Relaxed surfaces of LiCuO2 (P21/c)

Miller indices refer to the conventional cell with roughly a = 6.1 Å, b = 7.7 Å, c = 6.1 Å, beta = 96.1°. A slab's termination, or an adsorbate's site, needn't be the most stable one. Unless it was free, the lattice is the bulk crystal's, which may come from another functional.

A (10-1) slab (24 Cu, 24 Li and 48 O atoms), relaxed in r2SCAN+U:
96
Lattice="7.7212 0 0 0 8.3801 0 0 0 26.1265" pbc="T T F"
O 2.125 8.015 7.152
O 5.699 4.033 7.264
Cu 1.986 6.191 7.307
O 0.177 6.289 7.305
Cu 3.868 4.203 7.388
O 3.84 6.051 7.44
Li 5.905 6.083 7.449
Cu 5.723 2.203 7.515
O 3.884 2.356 7.489
O 5.623 0.359 7.633
Li 1.862 2.308 7.56
Li 0.01 4.292 7.606
O 2.037 4.347 7.599
Li 7.71 8.285 7.565
Cu 3.843 8.37 7.57
O 7.544 2.153 7.811
O 3.699 0.004 9.431
O 1.783 1.769 9.425
O 5.885 6.204 9.474
Cu 1.867 8.321 9.62
Li 3.872 2.213 9.709
Cu 7.707 2.154 9.681
Li 1.996 4.435 9.707
O 7.678 4.511 9.739
Cu 0.006 6.342 9.672
Li 3.865 6.318 9.681
O 0.051 8.177 9.701
Li 5.75 8.29 9.658
Cu 5.843 4.366 9.803
O 5.919 2.53 9.966
O 1.834 6.495 9.977
O 4.025 4.314 10.084
O 0.164 2.157 11.542
O 2.062 3.937 11.654
O 5.682 8.374 11.695
Cu 1.982 2.108 11.827
Cu 3.858 0.135 11.941
Li 7.716 0.128 11.943
O 3.808 1.962 11.924
Li 5.845 2.067 11.906
Li 0 4.329 11.925
Cu 3.853 4.325 11.941
Li 1.871 6.576 11.985
O 3.903 6.69 11.987
Cu 5.728 6.54 12.054
O 2.032 0.277 12.196
O 5.647 4.709 12.218
O 7.544 6.484 12.329
O 3.684 4.326 13.797
O 5.893 2.153 13.93
O 1.786 6.101 13.909
O 0.043 4.12 14.139
Li 5.731 4.235 14.142
Cu 1.867 4.27 14.073
Li 1.985 0.363 14.221
O 7.669 0.468 14.202
Li 3.855 2.302 14.184
Cu 7.718 2.295 14.185
Li 3.861 6.481 14.202
Cu 7.714 6.485 14.185
Cu 5.843 0.322 14.299
O 1.822 2.436 14.432
O 5.923 6.873 14.472
O 4.024 0.273 14.585
O 0.164 6.496 16.042
O 5.695 4.315 16.15
O 2.058 8.28 16.16
Cu 1.982 6.444 16.323
Li 0.012 0.217 16.418
Cu 3.846 0.276 16.446
O 3.911 2.633 16.426
Li 0.004 4.492 16.445
O 3.818 6.299 16.387
Li 5.856 6.375 16.42
Li 1.889 2.521 16.469
Cu 5.728 2.49 16.506
Cu 3.867 4.468 16.455
O 5.643 0.661 16.701
O 7.559 2.426 16.696
O 2.025 4.607 16.653
O 3.683 0.277 18.316
O 1.762 2.072 18.493
Li 3.871 6.518 18.52
O 5.898 6.463 18.527
O 0.023 0.074 18.637
Li 5.723 0.122 18.567
Cu 1.862 0.227 18.611
Cu 7.704 2.44 18.557
Li 3.849 2.525 18.562
Li 2.045 4.728 18.677
O 7.7 4.759 18.687
Cu 0.007 6.607 18.739
O 4.038 4.521 18.821
Cu 5.847 4.619 18.819
O 1.839 6.777 18.863
O 5.985 2.795 18.975

A (001) slab (16 Cu, 16 Li and 32 O atoms), relaxed in r2SCAN+U:
64
Lattice="6.0477 0 0 0 7.7212 0 0 0 26.2878" pbc="T T F"
Li 1.838 1.922 7.229
O 1.839 3.972 7.316
Cu 1.796 5.776 7.424
O 1.659 7.567 7.372
O 3.563 5.657 8.004
O 0.34 1.805 8.311
Cu 3.319 3.875 8.388
Cu 0.232 0.039 8.527
Li 3.165 0.068 8.633
Li 0.32 3.778 8.641
O 3.191 2.068 8.707
O 0.323 5.907 8.844
O 4.859 0.157 9.698
O 4.618 3.832 9.659
Cu 4.686 2.001 9.804
Li 4.565 5.829 9.783
Li 1.594 1.976 10.004
Cu 1.623 5.827 10.213
O 1.814 7.65 10.25
O 1.388 4.018 10.386
O 5.966 2.064 11.151
O 3.141 5.876 11.292
Li 6.037 0.003 11.602
Cu 6.033 3.856 11.6
Cu 3.043 7.705 11.59
Li 2.948 3.82 11.658
O 2.94 1.805 11.866
O 0.059 5.658 12.043
O 4.649 3.688 12.829
O 4.272 0.036 12.936
Cu 4.432 1.864 12.978
Li 4.355 5.717 13.011
Li 1.479 1.857 13.277
Cu 1.402 5.725 13.31
O 1.562 3.896 13.352
O 1.185 7.549 13.459
O 5.775 1.798 14.245
O 2.894 5.665 14.422
Li 2.886 7.68 14.63
Cu 2.791 3.844 14.698
Li 5.845 3.863 14.686
Cu 5.849 7.716 14.688
O 2.693 2.016 14.996
O 5.916 5.925 15.136
O 4.446 0.157 15.902
O 4.02 3.789 16.038
Cu 4.211 1.967 16.075
Li 4.24 5.836 16.283
Li 1.269 1.968 16.505
Cu 1.148 5.861 16.484
O 0.975 4.018 16.59
O 1.216 7.692 16.629
O 5.511 2.046 17.444
O 2.643 5.929 17.581
Li 5.514 7.639 17.647
Li 2.669 3.929 17.655
Cu 5.602 3.899 17.761
Cu 2.515 0.015 17.9
O 5.494 5.666 17.976
O 2.271 1.797 18.284
Cu 4.038 1.915 18.863
O 4.175 3.706 18.916
O 3.995 0.112 18.972
Li 3.996 5.783 19.059

A (101) slab (24 Cu, 24 Li and 48 O atoms), relaxed in r2SCAN+U:
96
Lattice="7.7212 0 0 0 8.9758 0 0 0 25.3695" pbc="T T F"
O 7.586 6.813 7.219
O 2.064 4.779 7.308
Li 1.822 6.758 7.318
O 5.686 8.744 7.253
Li 0.078 4.869 7.44
Cu 5.791 6.875 7.367
O 3.937 6.974 7.434
Cu 3.86 8.814 7.439
O 3.746 1.689 7.49
Cu 3.799 4.839 7.465
O 5.666 4.961 7.498
Li 5.795 1.711 7.612
Li 7.698 8.742 7.603
Cu 1.937 1.857 7.661
O 0.118 1.963 7.676
O 2.026 8.762 7.762
O 3.925 4.323 9.221
Li 1.871 4.512 9.291
Cu 5.724 4.666 9.388
Cu 0.014 2.192 9.505
Li 3.899 2.222 9.495
O 1.812 2.554 9.452
O 7.538 4.854 9.483
O 5.919 1.915 9.613
Cu 7.709 6.694 9.605
O 5.9 6.94 9.641
Li 3.878 6.778 9.653
O 0.163 8.549 9.658
Cu 1.976 8.8 9.675
Li 5.837 8.855 9.706
O 3.796 8.879 9.818
O 1.82 6.415 9.874
O 5.645 4.552 11.223
O 7.68 2.253 11.328
O 2.03 0.131 11.51
Li 1.983 2.155 11.472
Cu 5.857 2.236 11.477
O 4.028 2.476 11.552
Cu 3.857 4.326 11.624
Li 0.012 4.35 11.613
Li 5.755 6.602 11.597
O 3.702 6.182 11.686
Cu 1.884 6.466 11.729
Li 0.013 8.8 11.681
Cu 3.86 8.882 11.651
O 5.686 8.668 11.807
O 0.053 6.55 11.903
O 2.078 4.06 12.052
O 5.939 2.359 13.317
O 3.914 8.845 13.466
O 1.826 6.727 13.562
Cu 5.744 8.929 13.64
O 7.563 0.237 13.683
Cu 7.718 2.093 13.745
Cu -0.001 6.513 13.719
Li 3.874 6.595 13.689
Li 3.873 2.069 13.757
O 0.167 3.943 13.818
Li 1.894 8.793 13.773
Cu 1.997 4.183 13.893
Li 5.844 4.264 13.898
O 5.891 6.288 13.86
O 3.82 4.166 14.042
O 1.785 1.867 14.147
O 5.681 0.004 15.495
O 7.657 6.516 15.551
Li 1.976 6.539 15.663
Cu 5.836 6.595 15.695
O 4.024 6.845 15.712
O 2.04 8.455 15.728
Li 0.017 8.617 15.716
O 2.058 4.504 15.757
Cu 3.849 8.701 15.765
O 3.677 1.565 15.886
O 5.673 3.865 15.917
Li 0.038 4.197 15.874
Cu 3.874 4.227 15.865
Cu 1.863 1.753 15.981
Li 5.731 1.907 16.079
O 0.065 2.096 16.148
O 5.886 6.632 17.608
O 3.979 4.456 17.694
Cu 5.798 4.562 17.708
Li 1.934 4.708 17.758
Li 3.837 6.653 17.766
O 1.805 1.458 17.871
Li 3.939 1.55 17.93
Cu 7.659 1.58 17.904
O 7.607 4.73 17.88
Cu 7.72 6.581 17.93
O 0.076 8.421 17.936
Cu 1.93 8.52 18.002
O 5.925 1.64 18.062
O 1.825 6.651 18.116
Li 5.682 8.637 18.052
O 3.726 8.581 18.15

A (11-1) slab (24 Cu, 24 Li and 48 O atoms), relaxed in r2SCAN+U with the first 38 atoms held:
96
Lattice="8.3801 0 0 -4.056 8.9298 0 0 0 25.6037" pbc="T T F"
O 4.325 4.51 10.776
O 2.163 0.342 10.949
Li 0 0 11.196
Li 4.19 0 11.196
Li -2.028 4.465 11.196
Li 2.162 4.465 11.196
O 2.162 8.587 11.443
O -0.001 4.42 11.616
O 0.388 1.928 11.995
O -1.889 6.352 12.002
Cu 2.219 1.776 12.099
Li 4.417 6.104 12.108
Li 6.125 1.605 12.169
Cu -0.057 6.129 12.292
O 4.051 1.635 12.436
O 1.774 6.114 12.475
Cu 0 3.338 13.135
O 2.366 3.309 13.093
Cu 4.19 3.338 13.135
Cu -2.028 7.803 13.135
O -0.204 7.752 13.131
Cu 2.162 7.803 13.135
O 4.528 7.854 13.14
O 6.014 3.367 13.178
O 6.606 0.563 13.796
O 4.329 5.041 13.835
Cu 0.057 0.547 13.979
Li 2.255 5.072 14.102
Li 3.963 0.572 14.163
Cu -2.219 4.9 14.172
O 1.889 0.324 14.269
O -0.388 4.749 14.276
O 0.001 2.257 14.655
O 2.163 7.019 14.828
Li 2.028 2.211 15.075
Li 6.218 2.211 15.075
Li 0 6.676 15.075
Li 4.19 6.676 15.075
O 6.431 2.524 7.301
Li 0.096 2.229 7.532
Li 4.294 2.396 7.484
O 2.162 2.04 7.613
Li 2.501 6.72 7.642
Li -2.239 6.808 7.685
O 4.318 6.708 7.753
O 4.698 4.204 8.106
Cu 6.515 4.053 8.188
O 2.395 8.526 8.15
Li 2.012 3.743 8.432
Cu 4.255 8.418 8.397
O -0.006 3.967 8.458
O -2.288 8.453 8.523
Li 0.448 8.497 8.507
Cu 6.35 1.205 9.143
O -1.685 5.674 9.104
O -0.208 1.12 9.204
Cu 2.155 1.201 9.228
O 4.516 1.235 9.204
Cu 0.124 5.629 9.193
O 1.955 5.655 9.159
Cu 4.329 5.589 9.262
O 0.272 7.309 9.942
O 2.552 2.838 10.006
Cu 4.385 2.816 10.121
Li -1.817 7.386 10.249
Li -0.125 2.838 10.298
Cu 2.113 7.16 10.279
O 6.217 2.597 10.399
O 3.939 7.003 10.405
O -2.147 6.413 15.216
O 4.102 2.185 15.548
O 0.375 8.602 15.856
Li 0.055 3.87 16.041
O 2.193 4.02 16.005
Cu 2.196 8.443 15.997
Li -2.218 8.278 16.101
Cu 4.04 3.868 16.278
O 4.038 8.306 16.304
O 5.882 3.897 16.486
O 1.659 1.14 16.836
Cu -0.147 1.089 16.941
O 6.423 1.11 16.89
Cu -2.104 5.623 16.915
O 0.195 5.61 16.941
Cu 4.052 1.039 17.049
Cu 2.031 5.537 17.038
O 3.893 5.565 16.967
O -0.006 2.75 17.72
O -1.763 7.189 17.67
Cu 1.803 2.602 17.898
Li 6.436 2.709 17.881
Cu 0.072 7.216 17.852
Li 3.815 7.227 17.896
O 1.901 7.039 18.035
O 3.529 2.437 18.137
O -0.038 8.876 18.488

A (111) slab (24 Cu, 24 Li and 48 O atoms), relaxed in r2SCAN+U with the first 36 atoms held:
96
Lattice="8.9758 0 0 4.3628 8.784 0 0 0 25.1844" pbc="T T F"
Li 0 0 10.751
Li 4.488 0 10.751
Li 2.181 4.392 10.751
Li 6.669 4.392 10.751
O 4.455 4.223 10.967
O 11.125 8.696 11.011
O 6.38 6.391 11.404
Cu 8.798 6.094 11.538
Li 2.204 1.82 11.558
O 4.233 1.853 11.607
Cu 6.847 1.587 11.75
Li 4.465 6.061 11.838
O 11.412 6.119 11.838
O 9.265 1.637 12.071
O 8.526 7.661 12.461
O 7.12 3.216 12.559
Cu 4.488 3.394 12.592
Cu 8.976 3.394 12.592
O 1.856 3.571 12.625
Cu 6.669 7.786 12.592
Cu 11.157 7.786 12.592
O 4.813 7.91 12.723
O 8.687 5.15 13.113
Li 4.511 0.726 13.347
O 6.539 0.668 13.346
Cu 11.104 5.2 13.435
Cu 9.154 0.693 13.647
O 4.743 4.934 13.578
Li 6.771 4.967 13.626
O 2.596 0.396 13.78
O 4.52 2.564 14.218
O 11.19 6.875 14.174
Li 2.307 2.395 14.433
Li 6.794 2.395 14.433
Li 4.488 6.787 14.433
Li 8.976 6.787 14.433
Li 9.126 2.2 7.228
O 2.048 2.008 7.331
O 8.767 6.261 7.334
Li 6.969 6.503 7.256
O 10.778 8.749 7.478
O 8.548 3.771 8.016
Li 8.929 8.081 8.029
Cu 2.339 3.562 8.145
Li 6.656 3.836 8.212
Cu 12.222 7.979 8.189
O 6.791 8.123 8.153
O 4.602 3.641 8.365
O 8.378 0.944 8.55
Cu 6.555 1.184 8.818
Cu 2.14 0.993 8.858
O 2.584 5.203 8.866
Cu 4.408 5.393 8.908
Cu 8.884 5.373 8.858
O 6.237 5.58 8.864
O 4.757 1.119 9.096
O 4.126 7.096 9.495
O 1.842 2.607 9.705
Li 8.83 2.817 9.731
Cu 6.499 7.206 9.732
O 9.112 6.926 9.885
Cu 4.494 2.693 9.964
O 6.916 2.452 10.103
Li 11.059 6.829 10.096
O 2.172 0.097 10.454
O 8.953 4.576 10.538
O 8.962 2.17 14.689
O 7.034 6.784 14.774
O 10.94 4.305 15.042
Cu 4.372 4.152 15.24
O 4.293 8.545 15.25
Li 9.018 4.005 15.393
Li 11.338 8.361 15.412
Cu 7.121 8.481 15.461
O 7.006 4.24 15.569
O 4.056 5.767 16.04
O 2.905 1.35 16.178
Cu 8.944 1.241 16.304
Cu 11.187 5.649 16.258
Cu 6.93 5.914 16.364
O 5.476 0.318 16.51
O 9.374 5.646 16.566
Cu 4.585 1.833 16.849
O 3.859 3.477 16.912
Li 2.001 2.82 17.031
Cu 9.359 7.413 17.012
O 7.487 7.58 17.039
Li 4.211 7.396 17.1
O 9.025 2.796 17.17
O 11.156 7.181 17.228
Cu 7.476 3.646 17.449
O 8.687 0.305 17.779
O 6.543 5.068 17.931
Li 6.87 0.657 17.982
O 6.007 2.372 17.968
Li 5.055 4.023 18.21

A (221) slab (40 Cu, 40 Li and 80 O atoms), relaxed in r2SCAN+U with the first 62 atoms held:
160
Lattice="9.8077 0 0 -4.2562 13.5677 0 0 0 25.0534" pbc="T T F"
Li 6.077 2.584 10.495
Cu -1.002 9.417 10.547
O 0.055 12.958 10.533
Li 1.072 2.375 10.727
Cu 3.902 9.112 10.681
O 2.402 5.724 10.812
O -2.122 11.567 10.819
O 2.716 11.436 11.024
Cu 3.597 1.008 11.126
Cu 8.501 1.008 11.126
Li 1.469 7.792 11.126
Li 6.373 7.792 11.126
O 0.222 4.148 11.228
O 5.06 4.017 11.433
O 0.537 9.86 11.44
Li 1.866 13.209 11.525
Cu -0.963 6.473 11.571
O 2.883 2.626 11.718
Cu 3.94 6.167 11.705
O 7.49 3.344 11.818
Li -3.138 13.001 11.756
O 5.237 9.57 11.851
O -1.773 8.72 12.065
O 0.187 1.181 12.198
Cu 1.601 4.877 12.216
Cu 6.505 4.877 12.216
O 3.015 8.573 12.235
Li -0.527 11.661 12.216
Li 4.377 11.661 12.216
O 4.975 1.034 12.368
O 7.773 0.184 12.582
O 5.52 6.41 12.615
Cu -0.738 3.587 12.728
O 0.319 7.128 12.715
Li 2.084 10.321 12.677
Cu 4.165 3.281 12.862
Li -2.921 10.112 12.908
O 7.95 5.737 13
O -1.591 13.461 12.993
O 2.98 5.606 13.205
Li 1.733 1.962 13.307
Li 6.637 1.962 13.307
Cu -0.395 8.746 13.307
Cu 4.509 8.746 13.307
O 6.037 11.886 13.409
O 0.8 4.03 13.621
O 1.068 11.754 13.614
Li 2.13 7.379 13.706
Cu 9.108 0.642 13.752
Cu 4.204 0.337 13.886
Li 6.933 7.17 13.937
O -1.11 10.363 13.899
O 5.5 3.739 14.032
O 3.497 11.081 14
O 8.298 2.89 14.247
O 3.279 2.743 14.416
Li -0.264 5.83 14.398
Li 4.64 5.83 14.398
O 6.002 8.918 14.379
Cu -2.392 12.614 14.398
Cu 2.512 12.614 14.398
O 0.982 8.771 14.549
O 8.537 2.663 7.25
Li -3.561 12.792 7.2
Li 1.255 12.634 7.28
O 6.498 0.68 7.35
O 1.262 1.056 7.446
O -0.959 8.018 7.645
Cu 0.526 2.748 7.746
Cu 7.962 4.407 7.662
O 7.195 6.067 7.733
O 1.968 6.696 7.789
Cu 6.035 2.336 7.895
Cu 2.097 4.901 7.867
O -0.513 13.306 7.942
O 0.216 4.566 7.971
Li -1.626 9.84 8.021
O 4.525 12.885 8.148
Cu 2.968 1.424 8.162
O -2.498 11.633 8.217
Cu 8.017 1.074 8.328
O 3.835 5.221 8.332
Li 3.165 9.913 8.272
O 2.186 3.127 8.409
Li 0.742 8.131 8.482
O 2.175 11.533 8.577
O 6.595 3.821 8.75
Li 5.841 8.231 8.765
Cu -1.462 6.839 8.875
O 4.52 2.048 8.953
Cu 3.337 6.864 8.953
Li 5.768 5.46 9.074
O -0.033 10.003 9.076
Li 5.357 0.25 9.179
O 4.806 9.788 9.223
Li 0.542 0.121 9.262
Cu -1.273 12.358 9.348
O 2.63 8.484 9.492
Cu 3.694 12.074 9.542
O 9.234 1.725 9.617
O -2.595 9.147 9.66
Li 0.692 5.441 9.797
Li 3.633 3.736 9.913
Cu 6.252 10.722 9.985
Cu 1.323 10.751 10.027
O 2.114 0.849 10.127
O 4.78 6.881 10.119
O -0.083 7.155 10.078
O 6.945 0.867 10.172
Li 8.28 3.892 10.167
O 7.672 5.846 10.304
O 5.255 12.223 10.495
O 5.784 0.611 14.791
O 3.828 7.861 14.785
O 0.605 1.337 14.941
Li 2.299 4.381 14.922
Cu 5.036 11.417 14.942
Li 7.048 4.35 15.094
Cu 0.166 11.071 15.069
O -1.183 7.437 15.204
O 3.92 13.523 15.176
O 6.408 6.191 15.42
Li 2.946 9.538 15.439
O -1.039 13.321 15.408
Cu -0.193 2.904 15.531
Li -1.986 9.291 15.502
Cu 4.688 3.001 15.565
Li 2.448 1.546 15.729
O 1.576 6.022 15.712
Li 7.165 1.487 15.877
Cu 5.339 8.043 15.908
O -3.296 11.998 15.934
Cu 0.366 7.891 16.052
Li 9.678 0.13 16.335
O -1.129 4.195 16.407
O 3.705 5.068 16.445
O 1.276 11.811 16.421
Li 4.792 0.339 16.507
O -0.67 10.313 16.536
O 4.141 10.973 16.504
O 1.225 3.475 16.575
Cu -2.042 6.569 16.592
O 5.973 3.625 16.694
Cu 2.939 6.723 16.674
Li -1.591 11.906 16.736
Cu 0.424 5.111 16.815
O 3.882 2.045 16.874
O 1.943 8.362 16.951
O 6.707 8.689 16.967
Li 2.999 12.331 16.981
Cu 5.616 10.109 17.094
Cu 5.352 5.345 17.172
Cu 1.133 10.085 17.174
Li 2.941 3.515 17.42
O -0.329 6.69 17.368
O 4.584 7.137 17.399
O 8.229 1.384 17.555
O 7.158 0.568 17.69
Li 7.48 3.756 17.79
O 6.954 5.658 17.939

A (110) slab (24 Cu, 24 Li and 48 O atoms), relaxed in r2SCAN+U with the first 40 atoms held:
96
Lattice="6.2307 0 0 0.4148 9.799 0 0 0 28.3521" pbc="T T F"
O 4.894 2.113 11.479
O 5.761 4.508 11.604
O 1.458 7.087 11.587
O 2.646 4.725 11.774
O 4.452 6.742 11.824
O 6.161 9.333 11.75
O 1.658 1.966 11.871
O 3.045 9.501 11.881
Li 4.641 8.547 12.841
Cu 2.908 1.185 12.946
Li 6.023 1.185 12.946
Cu 3.115 6.084 12.946
Li 6.231 6.084 12.946
Li 1.525 8.633 12.907
Li 4.705 3.535 12.984
Li 1.59 3.621 13.051
O 4.158 0.403 14.021
O 3.185 2.667 14.011
O 6.301 2.835 14.141
O 1.779 5.426 14.067
O 3.585 7.443 14.118
O 4.773 5.081 14.304
O 0.469 7.66 14.287
O 0.922 0.256 14.413
Cu 4.195 1.737 15.277
Li 2.908 4.227 15.323
Cu 6.023 4.227 15.323
Cu 4.736 6.623 15.296
Li 3.115 9.126 15.323
Cu 6.231 9.126 15.323
Cu 1.08 1.831 15.35
Cu 1.62 6.716 15.368
O 4.894 8.197 16.233
O 1.043 3.372 16.342
O 5.347 0.793 16.358
O 2.231 1.01 16.528
O 5.746 5.618 16.504
O 4.037 3.027 16.578
O 2.631 5.786 16.635
O 1.658 8.051 16.625
O 4.606 0.505 7.269
O 2.985 3.39 7.329
O 1.878 5.696 7.363
Li 4.459 2.391 7.823
Cu 3.277 4.926 8.151
Cu 3.271 0.053 8.263
Li 0.43 4.878 8.258
Li 6.144 0.1 8.373
Li 2.018 7.232 8.441
Li 1.883 2.542 8.506
Li 5.121 7.233 8.512
O 4.802 4.276 9.026
O 3.616 6.445 9.234
O 2.203 9.166 9.156
O 3.609 1.48 9.406
O 0.486 6.581 9.392
O 0.504 1.588 9.495
O 5.227 8.83 9.51
O 1.361 3.953 9.72
Cu 4.658 5.475 10.455
Cu 1.614 0.611 10.588
Cu 4.723 0.557 10.563
Cu 6.221 3.045 10.561
Cu 1.496 5.542 10.615
Li 3.267 7.895 10.619
Cu 6.426 7.944 10.591
Li 3.09 3.068 10.727
Li 5.823 2.429 17.578
Li 4.323 4.808 17.57
Cu 2.657 2.314 17.716
Li 1.152 5.013 17.724
Cu 2.947 7.258 17.683
Li 1.717 9.632 17.726
Li 5.896 7.183 17.799
Li 4.711 9.666 17.783
O 4.168 6.354 18.616
O 1.361 1.502 18.735
O 3.24 8.777 18.698
O 6.07 4.189 18.926
O 2.72 3.611 19.125
O 4.189 1.334 19.339
O 0.979 6.397 19.349
O 5.882 8.766 19.323
Li 2.446 0.46 19.929
Cu 1.046 3.033 19.852
Cu 5.682 0.613 20.146
Cu 4.271 3.032 20.071
Cu 5.73 5.567 20.097
Li 2.913 5.703 20.103
Cu 4.28 7.99 20.056
Cu 1.19 8 20.225
O 5.892 2.339 20.801
O 4.372 4.628 20.873
O 1.323 9.676 20.923
O 2.773 7.465 20.951
O 5.336 6.998 21.157

A (20-1) slab (32 Cu, 32 Li and 64 O atoms), relaxed in r2SCAN+U:
128
Lattice="7.7212 0 0 0 13.4729 0 0 0 25.4397" pbc="T T F"
O 7.594 4.267 7.303
Li 1.908 4.25 7.38
O 1.776 2.337 7.602
O 5.849 2.542 7.562
Cu 5.811 4.377 7.625
O 4.013 4.524 7.582
Cu 7.667 2.475 7.747
O 5.69 9.206 7.651
Cu 3.873 9.337 7.809
Li 3.836 2.529 7.929
Li 0.108 9.479 7.94
O 2.149 9.548 7.976
Cu 1.892 0.714 8.449
O 3.676 0.706 8.432
O 3.931 7.63 8.403
Cu 5.78 7.559 8.423
Li 1.886 7.695 8.545
Li 5.6 0.744 8.603
O 0.028 0.776 8.64
O 7.582 7.668 8.75
O 5.72 5.783 8.985
O 5.869 12.204 8.998
O 2.042 5.038 9.136
Cu 7.684 12.41 9.062
Cu 3.842 5.421 9.179
Li 0.052 5.347 9.294
O 1.777 12.587 9.34
Li 3.838 12.51 9.374
O 7.679 10.655 9.542
Li 2.03 10.586 9.677
Cu 5.858 10.527 9.799
O 0.143 3.435 9.99
Cu 1.963 3.412 10.031
O 3.817 3.325 10.139
O 4.057 10.587 10.145
Li 5.918 3.306 10.267
O 1.784 7.828 10.434
Li 3.896 8.305 10.549
Cu 7.719 8.329 10.502
O 5.695 1.41 10.557
O 5.95 8.837 10.577
Li 0.028 1.601 10.655
Cu 3.852 1.595 10.705
O 3.741 6.159 10.886
O 2.031 1.821 10.969
Cu 1.891 6.194 11.253
Li 1.844 13.274 11.319
O 3.912 13.353 11.33
O 0.055 6.087 11.402
Li 5.741 6.126 11.382
Cu 5.75 13.256 11.434
O 2.076 10.716 11.748
O 7.559 13.332 11.729
Cu 3.876 11.134 11.936
O 5.886 4.183 12.006
Li 7.715 11.183 12.023
Cu 0.018 4.382 12.104
Li 3.851 4.354 12.085
O 5.678 11.554 12.113
O 0.167 9.017 12.223
O 1.853 4.629 12.282
O 3.821 8.861 12.523
Cu 1.993 9.029 12.478
Li 5.843 9.076 12.582
Li 1.982 2.521 12.857
O 7.682 2.736 12.916
Cu 5.853 2.568 12.962
O 4.028 2.579 13.217
O 5.714 6.968 13.157
O 1.818 0.043 13.326
Cu 3.878 7.214 13.336
Li 3.854 0.413 13.417
Li 7.712 7.242 13.354
O 2.026 7.413 13.434
Cu 0.016 0.462 13.503
O 5.937 0.88 13.692
O 3.698 11.737 13.711
O 3.915 5.51 14.038
Cu 1.889 11.813 14.006
Li 1.881 5.471 14.057
O 0.052 11.716 14.109
Li 5.704 11.796 14.121
Cu 5.752 5.402 14.187
O 5.891 9.775 14.471
O 7.601 5.438 14.554
Cu 7.712 10.002 14.735
Li 3.888 9.996 14.785
O 2.09 2.76 14.863
Li 0.035 3.292 14.891
Cu 3.859 3.267 14.938
O 1.834 10.186 14.883
O 5.645 3.769 15.005
Li 2.057 8.29 15.172
O 0.196 1.009 15.294
O 7.678 8.271 15.301
O 4.004 8.161 15.449
Cu 5.824 8.184 15.408
Cu 1.998 1.069 15.64
Li 5.891 1.01 15.763
O 3.818 0.941 15.898
Li 3.913 6.249 16.146
O 5.638 12.483 16.099
Li 7.699 12.559 16.066
Cu 7.703 6.175 16.261
O 5.903 6.559 16.303
Cu 3.823 12.659 16.378
O 2.008 12.866 16.442
O 1.859 5.813 16.455
O 3.721 3.929 16.69
O 3.889 10.821 16.8
Li 1.739 10.852 16.837
Li 5.747 3.901 16.895
O 0.071 3.966 17.037
Cu 1.919 4.037 17.017
Cu 5.753 10.883 16.99
O 7.536 10.89 17.008
O 6.01 2.048 17.464
Li 3.969 2.117 17.5
Li 7.697 9.067 17.511
Cu 0.012 2.259 17.631
Cu 3.806 9.121 17.693
O 1.829 2.39 17.789
Cu 1.95 7.219 17.814
O 5.636 9.259 17.837
O 0.152 7.072 17.857
O 1.988 9.054 17.878
O 3.733 7.329 18.137
Li 5.768 7.347 18.059
